Relaxed point defects in Al13ZnNaTe20 (P1)

Each is one defect in a periodic cell, named by the atoms that it adds and removes. Nearby atoms may have rearranged, and its site needn't be the most stable one. Unless it was free, the lattice is the bulk crystal's, which may come from another functional.

One Al vacancy (Al25Na2Te40Zn2, net moment 1 μB), relaxed in r2SCAN:
69
Lattice="-10.359 10.4438 0.0029 -10.3857 20.7679 -10.5087 -20.8521 0.0479 -0.0058" pbc="T T T"
Te -37.214 26.874 -10.501
Te -33.844 29.281 -9.865
Al -20.032 21.478 -9.817
Te -23.531 29.194 -9.79
Te -25.193 22.583 -9.726
Al -27.255 24.296 -9.736
Al -16.725 24.401 -9.677
Te -14.783 22.591 -9.645
Al -23.311 24.3 -8.97
Al -33.687 24.335 -8.845
Te -30.405 26.851 -8.674
Te -19.936 26.851 -8.684
Te -28.576 20.234 -8.52
Te -18.08 20.192 -8.456
Al -22.441 17.366 -7.968
Al -11.957 17.296 -7.925
Te -31.834 22.809 -7.907
Te -21.369 22.856 -7.865
Te -13.796 15.596 -7.265
Te -24.24 15.675 -7.209
Te -27.785 24.246 -7.087
Te -17.326 24.255 -7.055
Al -20.07 14.352 -6.967
Al -19.18 18.278 -6.981
Al -29.549 18.381 -7.005
Al -9.563 14.447 -6.908
Al -27.653 21.618 -6.51
Al -17.176 21.649 -6.417
Te -31.989 19.043 -6.052
Te -35.583 20.881 -6.051
Te -21.568 19.038 -6.047
Te -25.16 20.914 -6.048
Na -23.38 13.04 -5.341
Na -13.154 13.153 -5.273
Te -27.869 17.516 -5.257
Te -17.439 17.52 -5.259
Te -20.799 14.8 -4.485
Te -10.429 14.781 -4.478
Te -18.996 11.2 -4.446
Te -8.573 11.232 -4.434
Al -21.535 17.249 -4.081
Al -31.995 17.312 -4.036
Al -24.819 9.653 -3.594
Al -14.443 9.659 -3.618
Al -18.31 8.779 -3.514
Al -7.822 8.836 -3.549
Te -24.243 7.035 -3.417
Te -13.779 7.058 -3.391
Te -25.957 13.848 -3.341
Te -15.59 13.836 -3.234
Te -22.781 11.073 -2.667
Te -12.4 11.126 -2.68
Al -17.312 12.027 -2.556
Al -27.729 12.141 -2.519
Te -9.668 7.648 -2.046
Te -20.177 7.726 -2.019
Te -16.394 9.638 -1.818
Te -26.798 9.701 -1.845
Al -24.255 12.973 -1.617
Al -13.863 13.014 -1.5
Zn -11.57 9.154 -1.191
Te -22.615 4.485 -0.768
Te -12.189 4.457 -0.832
Al -14.032 6.382 -0.776
Al -24.374 6.484 -0.774
Zn -21.437 9.707 -0.687
Te -8.382 2.707 -0.622
Te -18.844 2.447 -0.537
Te -16.484 5.965 -0.082
